Relaxed structures: I41/amd Mg2NF(101) on I-42d MgGeAs2(110)

4 cells of Mg2NF(101) on 2 of MgGeAs2(110), with [010] along [1-10]; the film is strained by +2.4% and +1.1% in the plane and −0.8% along its normal. The learned potential PET-MAD placed the film on the substrate, for up to three pairs of terminations. DFT then relaxed up to 6 Å on each side of the interface, with the rest of the substrate held and the rest of the film rigid, and the same atoms of each slab alone.

The interface (44 As, 40 F, 22 Ge, 102 Mg and 40 N atoms), relaxed in r2SCAN+rVV10:
248
Lattice="5.0837 6.695 0 -8.8169 6.695 0 0 0 56" pbc="T T F"
As -6.349 7.33 7.565
As 0.602 7.33 7.565
As -1.731 4.189 7.936
As -3.597 10.884 7.936
Mg -6.001 9.782 8.34
Mg 0.949 9.782 8.34
Ge -8.328 6.536 8.431
Ge -1.378 6.536 8.431
As -1.062 0.876 9.943
As -2.928 7.571 9.943
Mg -5.393 6.704 9.962
Mg 1.557 6.704 9.962
Ge -0.911 3.312 10.058
Ge -2.778 10.007 10.058
As 1.388 4.115 10.226
As -0.479 10.809 10.226
As -2.069 4.086 12.078
As -3.935 10.781 12.078
Ge -4.387 3.351 12.204
Mg -1.876 6.686 12.194
Mg 5.074 6.686 12.194
Ge -6.253 10.046 12.204
As -6.366 7.608 12.261
As 0.585 7.608 12.261
As -5.448 4.267 14.188
As 1.503 4.267 14.188
Mg -0.933 3.348 14.292
Ge -5.342 6.695 14.292
Ge 1.609 6.695 14.292
Mg -2.8 10.043 14.292
As -3.031 7.449 14.396
As 3.919 7.449 14.396
As -6.507 7.449 16.29
As 0.444 7.449 16.29
Ge 0 0 16.393
Mg -4.408 3.348 16.393
Mg 2.542 3.348 16.393
Ge -1.867 6.695 16.393
As -1.973 4.267 16.497
As -3.839 10.962 16.497
As -1.039 0.92 18.391
As -2.906 7.614 18.391
Ge -0.933 3.348 18.495
Mg -5.342 6.695 18.495
Mg 1.609 6.695 18.495
Ge -2.8 10.043 18.495
As 1.377 4.102 18.599
As -0.49 10.797 18.599
As -2.098 4.102 20.493
As -3.965 10.797 20.493
Mg 0 0 20.597
Ge -4.408 3.348 20.597
Ge 2.542 3.348 20.597
Mg -1.867 6.695 20.597
As -6.381 7.614 20.7
As 0.569 7.614 20.7
As -5.448 4.267 22.594
As 1.503 4.267 22.594
Mg -0.933 3.348 22.698
Ge -5.342 6.695 22.698
Ge 1.609 6.695 22.698
Mg -2.8 10.043 22.698
As -3.031 7.449 22.802
As 3.919 7.449 22.802
As 0.442 7.537 24.636
As -6.573 7.419 24.654
Ge 5.041 6.646 24.809
Ge -1.868 6.774 24.844
As -3.936 10.919 24.827
Mg 2.431 3.329 24.908
Mg -4.405 3.422 24.876
As -1.955 4.342 24.872
Mg 1.656 6.746 26.741
Ge -0.948 3.324 26.823
Mg -5.432 6.612 26.77
As -3.048 7.576 26.822
Ge -2.796 10.038 26.765
As -0.935 0.908 26.907
As 1.367 4.216 27.172
As -0.508 10.685 27.223
As -3.631 11.354 28.603
As 0.035 6.974 28.67
As -2.484 3.524 28.763
As -5.829 8.13 28.79
Mg -2.341 6.065 29.066
Mg -8.181 7.258 29.093
Ge 0.321 9.244 29.127
Ge -5.784 10.471 29.101
Mg 1.236 5.646 30.506
Mg -1.92 10.643 30.495
Mg -1.254 2.277 30.599
Mg -4.443 7.249 30.649
F 0.069 3.912 30.71
F -5.691 5.541 30.711
F 2.664 7.186 30.744
F -2.991 8.87 30.754
N 2.851 4.289 31.013
N -0.162 9.47 31.032
N 0.297 0.977 31.198
N -2.788 6.105 31.217
Mg 1.813 2.433 31.336
Mg -1.277 7.588 31.319
Mg -3.789 4.278 31.382
Mg 4.314 5.871 31.375
Mg -1.198 4.872 32.03
Mg 1.385 8.181 32.031
Mg -4.327 9.82 32.016
Mg -6.912 6.495 32.063
N -2.214 2.982 32.296
N 0.344 6.339 32.282
N -5.362 7.991 32.325
N -2.842 11.318 32.269
Mg -0.615 1.743 33.1
Mg 1.859 5.089 33.117
Mg -3.714 6.797 33.117
Mg -1.229 10.17 33.111
F 1.017 3.167 33.214
F -4.693 4.821 33.225
F 3.511 6.403 33.223
F -2.027 8.233 33.223
F -1.692 5.222 34.13
F -7.377 6.866 34.134
F 0.796 8.609 34.082
F -4.902 10.285 34.08
Mg -2.615 3.279 34.294
Mg -0.088 6.645 34.289
Mg -5.753 8.297 34.303
Mg -3.243 11.639 34.29
N -1.011 2.039 35.137
N -4.13 7.08 35.147
N -1.613 10.432 35.146
N 1.518 5.399 35.151
Mg 0.555 3.499 35.291
Mg -5.121 5.179 35.288
Mg 3.097 6.834 35.29
Mg -2.564 8.527 35.297
Mg 0.59 0.838 35.94
Mg 3.132 4.186 35.94
Mg -2.547 5.859 35.94
Mg -0.005 9.207 35.94
N -3.534 3.969 36.078
N -0.992 7.317 36.078
N -6.672 8.991 36.078
N -4.13 12.338 36.078
Mg -1.944 2.762 36.899
Mg 0.598 6.109 36.899
Mg -5.082 7.783 36.899
Mg -2.54 11.131 36.899
F -0.397 4.226 37.032
F -6.077 5.899 37.032
F 2.145 7.573 37.032
F -3.535 9.247 37.032
F 0.24 1.103 38.001
F 2.782 4.45 38.001
F -2.898 6.124 38.001
F -0.356 9.472 38.001
Mg 1.787 2.568 38.132
Mg -3.893 4.242 38.132
Mg 4.329 5.915 38.132
Mg -1.351 7.589 38.132
N -2.303 3.034 38.953
N 0.239 6.382 38.953
N -5.44 8.055 38.953
N -2.898 11.403 38.953
Mg -0.747 4.492 39.092
Mg -6.427 6.165 39.092
Mg 1.795 7.839 39.092
Mg -3.885 9.513 39.092
Mg -0.711 1.827 39.746
Mg 1.831 5.174 39.746
Mg -3.849 6.848 39.746
Mg -1.307 10.195 39.746
N 0.843 3.284 39.884
N -4.836 4.958 39.884
N 3.385 6.631 39.884
N -2.294 8.305 39.884
Mg -3.246 3.75 40.705
Mg -0.704 7.098 40.705
Mg -6.383 8.771 40.705
Mg -3.841 12.119 40.705
F -1.699 5.214 40.838
F -7.378 6.888 40.838
F 0.843 8.561 40.838
F -4.836 10.235 40.838
F -1.062 2.091 41.807
F 1.48 5.439 41.807
F -4.199 7.112 41.807
F -1.657 10.46 41.807
Mg 0.485 3.556 41.939
Mg -5.194 5.23 41.939
Mg 3.027 6.904 41.939
Mg -2.652 8.577 41.939
N -3.604 4.022 42.76
N -1.063 7.37 42.76
N -6.742 9.044 42.76
N -4.2 12.391 42.76
Mg -2.049 5.48 42.898
Mg -7.728 7.154 42.898
Mg 0.493 8.827 42.898
Mg -5.186 10.501 42.898
Mg -2.004 2.807 43.533
Mg 0.538 6.155 43.533
Mg -5.141 7.828 43.533
Mg -2.6 11.176 43.533
N -0.45 4.265 43.674
N -6.129 5.939 43.674
N 2.092 7.613 43.674
N -3.587 9.286 43.674
Mg 1.143 3.054 44.537
Mg -4.536 4.728 44.537
Mg 3.685 6.402 44.537
Mg -1.994 8.076 44.537
F 0.123 1.192 44.653
F 2.665 4.539 44.653
F -3.014 6.213 44.653
F -0.472 9.56 44.653
F -2.377 3.089 45.558
F 0.165 6.437 45.558
F -5.515 8.111 45.558
F -2.973 11.458 45.558
Mg -0.833 4.556 45.686
Mg -6.512 6.23 45.686
Mg 1.709 7.904 45.686
Mg -3.97 9.577 45.686
N 0.764 3.341 46.626
N -4.915 5.015 46.626
N 3.306 6.689 46.626
N -2.373 8.363 46.626
Mg -0.214 1.446 46.848
Mg 2.328 4.793 46.848
Mg -3.351 6.467 46.848
Mg -0.809 9.815 46.848
Mg -3.264 3.763 47.345
Mg -0.722 7.111 47.345
Mg -6.401 8.784 47.345
Mg -3.859 12.132 47.345
N -1.762 5.26 47.433
N -7.442 6.934 47.433
N 0.78 8.608 47.433
N -4.9 10.282 47.433
Mg -0.293 4.146 48.213
Mg -5.972 5.819 48.213
Mg 2.249 7.493 48.213
Mg -3.43 9.167 48.213
F -1.383 2.335 48.474
F 1.159 5.682 48.474
F -4.521 7.356 48.474
F -1.979 10.704 48.474

The strained slab of I41/amd Mg2NF(101) alone (40 F, 80 Mg and 40 N atoms), relaxed in r2SCAN+rVV10:
160
Lattice="5.0837 6.695 0 -8.8169 6.695 0 0 0 32" pbc="T T F"
F -0.135 4.03 6.911
F -5.815 5.705 6.91
F 2.407 7.378 6.911
F -3.27 9.05 6.914
Mg -1.192 2.196 7.209
Mg 1.349 5.543 7.208
Mg -4.332 7.215 7.209
Mg -1.787 10.567 7.209
N 0.284 1.074 7.975
N 2.826 4.422 7.974
N -2.854 6.095 7.975
N -0.311 9.444 7.974
Mg 1.796 2.565 8.08
Mg -3.882 4.238 8.081
Mg 4.338 5.912 8.08
Mg -1.343 7.588 8.078
Mg -1.26 4.886 8.569
Mg -6.94 6.56 8.572
Mg 1.281 8.233 8.568
Mg -4.397 9.906 8.569
N -2.242 2.992 8.799
N 0.3 6.34 8.798
N -5.379 8.013 8.799
N -2.837 11.361 8.799
Mg -0.638 1.775 9.732
Mg 1.905 5.121 9.732
Mg -3.775 6.795 9.732
Mg -1.233 10.143 9.732
F -2.235 8.265 9.85
F 0.904 3.243 9.85
F -4.775 4.916 9.851
F 3.445 6.59 9.85
F -1.603 5.146 10.761
F -7.281 6.819 10.761
F 0.939 8.494 10.761
F -4.74 10.167 10.761
Mg -2.617 3.277 10.885
Mg -0.074 6.625 10.884
Mg -5.754 8.298 10.885
Mg -3.212 11.645 10.885
N -1.024 2.068 11.743
N 1.518 5.415 11.743
N -4.161 7.089 11.743
N -1.619 10.436 11.743
Mg 0.532 3.526 11.888
Mg -5.148 5.199 11.889
Mg 3.074 6.873 11.888
Mg -2.606 8.547 11.889
Mg 0.577 0.853 12.525
Mg 3.119 4.2 12.525
Mg -2.561 5.874 12.525
Mg -0.019 9.222 12.525
N -3.548 3.984 12.663
N -1.006 7.332 12.663
N -6.685 9.005 12.663
N -4.143 12.353 12.663
Mg -1.958 2.777 13.484
Mg 0.584 6.124 13.484
Mg -5.095 7.798 13.484
Mg -2.553 11.145 13.484
F -0.411 4.24 13.617
F -6.09 5.914 13.617
F 2.131 7.588 13.617
F -3.548 9.261 13.617
F 0.226 1.118 14.586
F 2.768 4.465 14.586
F -2.911 6.139 14.586
F -0.369 9.486 14.586
Mg 1.773 2.583 14.718
Mg -3.906 4.256 14.718
Mg 4.315 5.93 14.718
Mg -1.364 7.604 14.718
N -2.316 3.049 15.539
N 0.226 6.396 15.539
N -5.454 8.07 15.539
N -2.912 11.418 15.539
Mg -0.761 4.506 15.678
Mg -6.44 6.18 15.678
Mg 1.781 7.854 15.678
Mg -3.898 9.528 15.678
Mg -0.725 1.841 16.332
Mg 1.817 5.189 16.332
Mg -3.862 6.862 16.332
Mg -1.32 10.21 16.332
N 0.83 3.299 16.47
N -4.849 4.973 16.47
N 3.372 6.646 16.47
N -2.308 8.32 16.47
Mg -3.259 3.765 17.291
Mg -0.717 7.112 17.291
Mg -6.397 8.786 17.291
Mg -3.855 12.134 17.291
F -1.712 5.229 17.424
F -7.392 6.902 17.424
F 0.83 8.576 17.424
F -4.85 10.25 17.424
F -1.075 2.106 18.393
F 1.466 5.454 18.393
F -4.213 7.127 18.393
F -1.671 10.475 18.393
Mg 0.472 3.571 18.525
Mg -5.208 5.245 18.525
Mg 3.013 6.918 18.525
Mg -2.666 8.592 18.525
N -3.618 4.037 19.346
N -1.076 7.385 19.346
N -6.755 9.059 19.346
N -4.214 12.406 19.346
Mg -2.062 5.495 19.484
Mg -7.742 7.168 19.484
Mg 0.479 8.842 19.484
Mg -5.2 10.516 19.484
Mg -2.017 2.822 20.118
Mg 0.524 6.17 20.118
Mg -5.155 7.843 20.118
Mg -2.613 11.191 20.118
N -0.463 4.28 20.259
N -6.143 5.954 20.259
N 2.079 7.628 20.259
N -3.601 9.301 20.259
Mg 1.13 3.069 21.123
Mg -4.55 4.743 21.123
Mg 3.672 6.417 21.123
Mg -2.008 8.09 21.123
F 0.11 1.207 21.238
F 2.652 4.554 21.238
F -3.028 6.228 21.238
F -0.486 9.575 21.238
F -2.391 3.104 22.144
F 0.151 6.452 22.144
F -5.528 8.125 22.144
F -2.986 11.473 22.144
Mg -0.846 4.571 22.272
Mg -6.526 6.245 22.272
Mg 1.696 7.918 22.272
Mg -3.984 9.592 22.272
N 0.751 3.356 23.212
N -4.929 5.03 23.212
N 3.293 6.704 23.212
N -2.387 8.377 23.212
Mg -0.227 1.461 23.433
Mg 2.315 4.808 23.433
Mg -3.365 6.482 23.433
Mg -0.823 9.829 23.433
Mg -3.277 3.778 23.931
Mg -0.735 7.125 23.931
Mg -6.415 8.799 23.931
Mg -3.873 12.147 23.931
N -1.776 5.275 24.019
N -7.455 6.949 24.019
N 0.766 8.623 24.019
N -4.913 10.296 24.019
Mg -0.306 4.16 24.799
Mg -5.986 5.834 24.799
Mg 2.235 7.508 24.799
Mg -3.444 9.181 24.799
F -1.397 2.35 25.06
F 1.145 5.697 25.06
F -4.534 7.371 25.06
F -1.992 10.719 25.06
